Relaxed structures from a DFT study of interstitial Li in Ge (Fd-3m)

They can include metastable forms and reference structures, such as a clean host or a free molecule. Learned potentials proposed many of the starting structures, and made any amorphous part.

A periodic cell (Ge256Li, charge +1), relaxed in HSE06:
257
Lattice="-11.372 11.372 11.372 11.372 -11.372 11.372 11.372 11.372 -11.372" pbc="T T T"
Li 11.371 8.529 -8.529
Ge 7.099 7.099 -7.098
Ge 12.841 7.06 -7.059
Ge 9.902 9.999 -7.059
Ge 8.523 5.681 -5.681
Ge 11.371 8.529 -5.662
Ge 14.256 5.645 -5.644
Ge 8.487 11.414 -5.644
Ge 7.102 4.26 -4.26
Ge 12.784 4.251 -4.251
Ge 4.261 7.106 -4.263
Ge 9.941 7.099 -4.256
Ge 7.093 9.942 -4.251
Ge 8.53 2.843 -2.842
Ge 14.218 2.836 -2.836
Ge 5.685 5.688 -2.842
Ge 11.372 5.686 -2.836
Ge 2.841 8.53 -2.842
Ge 8.528 8.53 -2.836
Ge 5.678 11.376 -2.836
Ge 7.109 1.421 -1.421
Ge 12.791 1.419 -1.418
Ge 18.474 1.426 -1.426
Ge 4.263 4.267 -1.421
Ge 9.948 4.263 -1.418
Ge 15.635 4.265 -1.419
Ge 1.42 7.108 -1.421
Ge 7.105 7.106 -1.418
Ge 12.793 7.108 -1.416
Ge 4.261 9.949 -1.418
Ge 9.95 9.951 -1.416
Ge 1.422 12.791 -1.423
Ge 7.107 12.793 -1.419
Ge 4.268 15.632 -1.426
Ge 1.43 18.471 -1.429
Ge 2.884 0.042 -0.041
Ge 8.531 0.001 -0.001
Ge 14.213 -0.001 0.002
Ge 19.895 0.005 -0.005
Ge 11.372 2.843 0.001
Ge 17.057 2.844 0.002
Ge 0 2.85 0
Ge 5.692 2.85 -0.003
Ge 2.843 5.689 0
Ge 8.53 5.688 0.002
Ge 14.215 5.685 0.003
Ge -0.001 8.529 0
Ge 5.685 8.53 0.001
Ge 11.371 8.529 0.004
Ge 2.841 11.371 0.002
Ge 8.528 11.373 0.003
Ge -0.002 14.208 0
Ge 5.686 14.215 0.002
Ge 2.847 17.053 -0.005
Ge 1.469 -1.373 1.374
Ge 7.112 -1.421 1.422
Ge 12.791 -1.421 1.422
Ge 18.471 -1.413 1.413
Ge 4.278 1.436 1.43
Ge 9.95 1.422 1.422
Ge 15.633 1.423 1.42
Ge 1.421 4.27 1.422
Ge 7.11 4.268 1.424
Ge 12.792 4.265 1.422
Ge -1.422 7.109 1.422
Ge 4.264 7.108 1.422
Ge 9.95 7.108 1.423
Ge 1.421 9.949 1.422
Ge 7.107 9.95 1.422
Ge -1.422 12.788 1.422
Ge 4.265 12.791 1.42
Ge 1.43 15.629 1.413
Ge 2.866 -2.843 2.843
Ge 8.532 -2.843 2.843
Ge 14.211 -2.843 2.843
Ge 19.876 -2.843 2.843
Ge -0.001 0.024 2.843
Ge 5.692 0 2.842
Ge 11.371 0 2.843
Ge 17.05 0 2.844
Ge 8.529 2.844 2.843
Ge 14.213 2.844 2.844
Ge -2.844 2.85 2.844
Ge 2.842 2.85 2.842
Ge -0.001 5.69 2.843
Ge 5.686 5.687 2.843
Ge 11.371 5.686 2.843
Ge -2.844 8.529 2.843
Ge 2.842 8.529 2.843
Ge 8.528 8.529 2.843
Ge -0.001 11.369 2.843
Ge 5.686 11.371 2.844
Ge -2.844 14.208 2.842
Ge 2.842 14.208 2.844
Ge -0.001 17.034 2.843
Ge 7.112 -4.264 4.265
Ge 12.791 -4.264 4.265
Ge 4.272 -1.413 4.273
Ge 9.951 -1.421 4.265
Ge 15.631 -1.421 4.265
Ge 1.43 1.43 4.274
Ge 7.11 1.423 4.266
Ge 12.792 1.422 4.264
Ge 18.465 1.435 4.256
Ge -1.422 4.27 4.265
Ge 4.265 4.268 4.266
Ge 9.95 4.265 4.264
Ge 15.633 4.268 4.263
Ge -4.265 7.108 4.264
Ge 1.421 7.109 4.265
Ge 7.107 7.108 4.264
Ge 12.793 7.108 4.263
Ge -1.422 9.949 4.265
Ge 4.264 9.95 4.264
Ge 9.95 9.951 4.263
Ge -4.267 12.791 4.266
Ge 1.421 12.788 4.265
Ge 7.11 12.791 4.263
Ge -1.431 15.629 4.273
Ge 4.277 15.623 4.256
Ge 8.531 -5.687 5.687
Ge 14.213 -5.684 5.685
Ge 5.692 -2.844 5.686
Ge 11.371 -2.843 5.686
Ge 17.05 -2.842 5.686
Ge 2.847 0.005 5.691
Ge 8.53 -0.001 5.685
Ge 14.211 0.001 5.687
Ge 5.686 2.844 5.685
Ge 11.371 2.843 5.685
Ge -0.002 2.85 5.686
Ge 17.05 2.85 5.69
Ge -2.844 5.689 5.687
Ge 2.841 5.688 5.685
Ge 8.528 5.685 5.683
Ge 14.213 5.688 5.685
Ge -5.686 8.53 5.685
Ge -0.001 8.529 5.686
Ge 5.685 8.529 5.685
Ge 11.371 8.529 5.683
Ge -2.842 11.371 5.685
Ge 2.843 11.369 5.687
Ge 8.53 11.371 5.685
Ge 0 14.208 5.686
Ge 5.692 14.208 5.69
Ge 7.109 -7.107 7.107
Ge 12.791 -7.104 7.105
Ge 4.278 -4.256 7.121
Ge 9.95 -4.264 7.108
Ge 1.43 -1.413 7.116
Ge 7.11 -1.42 7.109
Ge 12.792 -1.422 7.108
Ge -1.414 1.436 7.122
Ge 4.268 1.426 7.112
Ge 9.952 1.419 7.105
Ge 15.634 1.421 7.107
Ge -4.265 4.267 7.107
Ge 1.422 4.268 7.109
Ge 7.107 4.265 7.106
Ge 12.794 4.263 7.105
Ge -7.107 7.106 7.105
Ge -1.422 7.108 7.108
Ge 4.261 7.11 7.105
Ge 9.95 7.108 7.102
Ge -4.262 9.949 7.105
Ge 1.42 9.95 7.108
Ge 7.105 9.952 7.105
Ge -1.424 12.791 7.109
Ge 4.263 12.792 7.107
Ge 8.53 -8.528 8.529
Ge 14.218 -8.522 8.522
Ge 5.692 -5.689 8.536
Ge 11.372 -5.685 8.529
Ge 2.842 -2.844 8.536
Ge 8.529 -2.843 8.53
Ge -0.002 0 8.536
Ge 5.686 -0.001 8.53
Ge 11.371 -0.001 8.529
Ge 2.841 2.844 8.53
Ge 8.525 2.836 8.522
Ge 14.213 2.843 8.529
Ge -2.847 2.85 8.536
Ge -5.686 5.688 8.529
Ge -0.001 5.688 8.53
Ge 5.678 5.683 8.522
Ge 11.37 5.686 8.522
Ge -2.842 8.53 8.529
Ge 2.841 8.529 8.529
Ge 8.528 8.528 8.522
Ge -5.68 11.376 8.522
Ge 0 11.371 8.53
Ge 5.685 11.371 8.529
Ge 12.784 -9.937 9.937
Ge 9.948 -7.104 9.949
Ge 9.958 4.251 9.937
Ge -4.262 7.106 9.949
Ge 7.093 7.116 9.937
Ge -7.095 9.942 9.937
Ge 4.261 9.952 9.949
Ge 9.941 9.959 9.943
Ge 7.11 -4.262 9.954
Ge 4.265 -1.42 9.954
Ge 9.95 -1.422 9.951
Ge 1.422 1.423 9.954
Ge 7.107 1.42 9.951
Ge -1.42 4.268 9.954
Ge 4.262 4.265 9.951
Ge 1.42 7.108 9.951
Ge -1.422 9.95 9.951
Ge 8.487 5.644 11.331
Ge 11.371 8.529 11.348
Ge 8.53 -5.684 11.374
Ge 5.686 -2.843 11.373
Ge 2.841 -0.001 11.374
Ge 8.527 -0.003 11.371
Ge -0.001 2.844 11.374
Ge 5.678 2.836 11.369
Ge -2.842 5.688 11.374
Ge 2.839 5.685 11.372
Ge -5.68 8.53 11.372
Ge -0.001 8.529 11.372
Ge 5.678 8.528 11.372
Ge 9.902 7.06 12.746
Ge 9.941 -9.943 12.785
Ge 7.105 -7.104 12.792
Ge 4.264 -4.264 12.794
Ge 1.421 -1.421 12.795
Ge 7.107 -1.422 12.794
Ge -1.422 1.422 12.794
Ge 4.261 1.419 12.796
Ge -4.262 4.263 12.792
Ge 1.42 4.265 12.794
Ge 7.093 4.251 12.802
Ge -7.1 7.099 12.785
Ge -1.421 7.108 12.794
Ge 4.259 7.108 12.794
Ge 5.685 -5.685 14.216
Ge 2.842 -2.843 14.215
Ge -0.001 0 14.215
Ge 5.685 -0.001 14.215
Ge -2.842 2.843 14.216
Ge 2.841 2.843 14.215
Ge -5.68 5.686 14.216
Ge -0.001 5.686 14.215
Ge 5.678 5.686 14.214
Ge 4.264 -1.422 15.636
Ge 1.42 1.422 15.636
Ge -1.422 4.265 15.636
Ge 4.261 4.263 15.638
Ge 2.843 0.001 17.055
Ge 0 2.843 17.057
Ge 5.685 2.843 17.057
Ge 1.421 -1.421 18.474
Ge -1.424 1.423 18.477
Ge 4.263 1.421 18.478
Ge 2.843 -2.842 19.894
Ge 0 0 19.894

A periodic cell (Ge256Li, charge +1), relaxed in r2SCAN:
257
Lattice="-11.352 11.352 11.352 11.352 -11.352 11.352 11.352 11.352 -11.352" pbc="T T T"
Li 11.351 8.514 -8.514
Ge 7.086 7.086 -7.086
Ge 12.818 7.047 -7.046
Ge 9.884 9.981 -7.047
Ge 8.509 5.671 -5.671
Ge 14.23 5.635 -5.635
Ge 11.351 8.514 -5.649
Ge 8.472 11.393 -5.635
Ge 7.09 4.252 -4.252
Ge 4.253 7.093 -4.255
Ge 12.763 4.243 -4.243
Ge 9.923 7.086 -4.248
Ge 7.08 9.925 -4.243
Ge 8.515 2.837 -2.837
Ge 14.193 2.831 -2.831
Ge 5.675 5.677 -2.837
Ge 11.352 5.675 -2.83
Ge 2.836 8.514 -2.837
Ge 8.513 8.515 -2.831
Ge 5.668 11.355 -2.831
Ge 2.836 14.189 -2.838
Ge 7.097 1.418 -1.418
Ge 12.768 1.416 -1.416
Ge 18.442 1.423 -1.423
Ge 4.256 4.259 -1.418
Ge 9.931 4.255 -1.416
Ge 15.608 4.257 -1.416
Ge 1.418 7.095 -1.419
Ge 7.093 7.093 -1.416
Ge 12.77 7.095 -1.413
Ge 4.253 9.931 -1.416
Ge 9.932 9.933 -1.414
Ge 1.42 12.768 -1.42
Ge 7.095 12.77 -1.416
Ge 4.261 15.604 -1.423
Ge 1.427 18.438 -1.427
Ge 2.878 0.041 -0.041
Ge 8.516 0 0
Ge 14.188 -0.002 0.002
Ge 19.861 0.004 -0.004
Ge 0 2.845 0
Ge 5.682 2.845 -0.003
Ge 11.352 2.837 0.002
Ge 17.027 2.838 0.002
Ge 2.838 5.679 0
Ge 8.515 5.677 0.002
Ge 14.19 5.675 0.003
Ge -0.001 8.514 0
Ge 5.675 8.514 0.002
Ge 11.351 8.514 0.004
Ge 2.836 11.35 0.002
Ge 8.513 11.352 0.003
Ge -0.002 14.183 0
Ge 5.676 14.189 0.002
Ge 2.842 17.023 -0.004
Ge 1.467 -1.371 1.371
Ge 7.1 -1.419 1.419
Ge 12.769 -1.419 1.419
Ge 18.438 -1.41 1.41
Ge 4.27 1.432 1.427
Ge 9.933 1.419 1.42
Ge 15.605 1.42 1.418
Ge 1.418 4.262 1.419
Ge 7.097 4.26 1.421
Ge 12.77 4.257 1.42
Ge -1.419 7.096 1.42
Ge 4.257 7.095 1.42
Ge 9.933 7.095 1.421
Ge 1.418 9.931 1.42
Ge 7.094 9.932 1.42
Ge -1.42 12.766 1.419
Ge 4.258 12.768 1.418
Ge 1.427 15.6 1.41
Ge 2.864 -2.838 2.838
Ge 8.517 -2.838 2.838
Ge 14.186 -2.838 2.838
Ge 19.839 -2.838 2.838
Ge -0.001 0.026 2.838
Ge 5.683 0 2.837
Ge 11.351 0 2.838
Ge 17.02 0 2.839
Ge -2.84 2.845 2.839
Ge 2.838 2.845 2.837
Ge 8.515 2.838 2.838
Ge 14.188 2.838 2.839
Ge -0.001 5.679 2.838
Ge 5.676 5.677 2.838
Ge 11.351 5.676 2.838
Ge -2.839 8.514 2.838
Ge 2.837 8.514 2.838
Ge 8.513 8.514 2.838
Ge -0.001 11.348 2.838
Ge 5.676 11.35 2.839
Ge -2.839 14.183 2.837
Ge 2.838 14.183 2.839
Ge -0.001 17.001 2.838
Ge 18.432 1.433 4.25
Ge 4.27 15.595 4.249
Ge 7.1 -4.257 4.257
Ge 12.769 -4.257 4.257
Ge 4.265 -1.41 4.266
Ge 9.934 -1.419 4.257
Ge 15.603 -1.419 4.257
Ge 1.427 1.427 4.266
Ge 7.097 1.42 4.259
Ge 12.77 1.419 4.257
Ge -1.42 4.262 4.257
Ge 4.258 4.26 4.259
Ge 9.933 4.257 4.257
Ge 15.605 4.26 4.255
Ge -4.258 7.095 4.257
Ge 1.418 7.096 4.257
Ge 7.094 7.095 4.257
Ge 12.77 7.095 4.256
Ge -1.419 9.931 4.257
Ge 4.257 9.932 4.257
Ge 9.933 9.932 4.256
Ge -4.259 12.768 4.259
Ge 1.419 12.765 4.257
Ge 7.097 12.768 4.255
Ge -1.429 15.6 4.266
Ge 8.516 -5.677 5.677
Ge 14.188 -5.675 5.675
Ge 5.683 -2.839 5.677
Ge 11.351 -2.838 5.676
Ge 17.02 -2.837 5.677
Ge 2.842 0.004 5.681
Ge 8.515 -0.002 5.675
Ge 14.186 0 5.677
Ge -0.002 2.845 5.677
Ge 5.676 2.838 5.675
Ge 11.351 2.837 5.675
Ge 17.02 2.845 5.68
Ge -2.839 5.679 5.677
Ge 2.836 5.677 5.675
Ge 8.513 5.675 5.673
Ge 14.188 5.677 5.675
Ge -5.676 8.514 5.675
Ge -0.001 8.514 5.676
Ge 5.675 8.513 5.675
Ge 11.351 8.514 5.673
Ge 2.838 11.349 5.677
Ge -2.837 11.35 5.675
Ge 8.515 11.35 5.675
Ge -5.677 14.189 5.675
Ge 0 14.182 5.677
Ge 5.682 14.183 5.68
Ge 7.097 -7.095 7.095
Ge 12.768 -7.092 7.092
Ge 9.933 -4.257 7.095
Ge 4.27 -4.25 7.109
Ge 1.427 -1.41 7.104
Ge 7.097 -1.418 7.097
Ge 12.77 -1.42 7.095
Ge -1.412 1.432 7.109
Ge 4.261 1.423 7.1
Ge 9.934 1.416 7.092
Ge 15.606 1.418 7.095
Ge -4.257 4.259 7.095
Ge 1.42 4.26 7.097
Ge 7.095 4.257 7.093
Ge 12.772 4.255 7.092
Ge -7.094 7.093 7.092
Ge -1.419 7.095 7.095
Ge 4.253 7.096 7.092
Ge 9.932 7.095 7.09
Ge -4.255 9.931 7.092
Ge 1.418 9.932 7.095
Ge 7.093 9.934 7.092
Ge -1.421 12.768 7.097
Ge 4.256 12.768 7.095
Ge 8.515 -8.514 8.514
Ge 14.193 -8.507 8.507
Ge 5.682 -5.68 8.521
Ge 11.352 -5.675 8.514
Ge 2.838 -2.839 8.522
Ge 8.515 -2.839 8.515
Ge -0.002 0 8.521
Ge 5.676 -0.002 8.515
Ge 11.351 -0.001 8.514
Ge -2.842 2.845 8.521
Ge 2.836 2.838 8.515
Ge 8.51 2.831 8.507
Ge -5.676 5.677 8.514
Ge -0.001 5.677 8.514
Ge 5.668 5.672 8.507
Ge 11.35 5.675 8.507
Ge -2.837 8.514 8.514
Ge 2.836 8.513 8.514
Ge 8.513 8.513 8.507
Ge -5.67 11.355 8.507
Ge 0 11.35 8.515
Ge 5.675 11.35 8.514
Ge 12.762 -9.919 9.919
Ge 9.931 -7.092 9.932
Ge 7.097 -4.255 9.936
Ge 4.258 -1.418 9.936
Ge 9.933 -1.42 9.933
Ge 1.42 1.42 9.936
Ge 7.095 1.416 9.934
Ge 9.94 4.243 9.92
Ge -1.418 4.259 9.936
Ge 4.254 4.257 9.934
Ge -4.255 7.093 9.932
Ge 1.418 7.095 9.933
Ge 7.08 7.102 9.919
Ge -7.082 9.925 9.919
Ge -1.419 9.932 9.933
Ge 4.253 9.934 9.932
Ge 9.923 9.942 9.925
Ge 5.668 2.831 11.349
Ge 8.472 5.635 11.311
Ge 11.351 8.514 11.326
Ge 8.515 -5.675 11.354
Ge 5.676 -2.839 11.354
Ge 2.836 -0.002 11.354
Ge 8.513 -0.003 11.352
Ge -0.001 2.838 11.353
Ge -2.837 5.677 11.354
Ge 2.834 5.675 11.351
Ge -5.669 8.515 11.352
Ge -0.001 8.514 11.352
Ge 5.668 8.513 11.352
Ge 9.884 7.047 12.723
Ge 9.923 -9.925 12.762
Ge 7.093 -7.092 12.77
Ge 4.256 -4.257 12.772
Ge 1.418 -1.419 12.773
Ge 7.094 -1.42 12.772
Ge -1.419 1.419 12.772
Ge 4.253 1.416 12.773
Ge 7.081 4.243 12.779
Ge -4.255 4.255 12.77
Ge 1.418 4.257 12.772
Ge -7.087 7.086 12.762
Ge -1.418 7.095 12.771
Ge 4.251 7.095 12.771
Ge 5.675 -5.675 14.191
Ge 2.837 -2.838 14.19
Ge -0.001 0 14.19
Ge 5.675 -0.002 14.19
Ge -2.837 2.837 14.191
Ge 2.836 2.837 14.19
Ge -5.669 5.675 14.191
Ge -0.001 5.676 14.19
Ge 5.668 5.675 14.189
Ge 4.256 -1.42 15.609
Ge 1.418 1.419 15.609
Ge -1.419 4.257 15.609
Ge 4.253 4.255 15.611
Ge 2.838 0 17.025
Ge 0 2.838 17.027
Ge 1.418 -1.419 18.442
Ge -1.421 1.42 18.444
Ge 4.256 1.418 18.445
Ge 2.838 -2.837 19.859
Ge 0 0 19.859
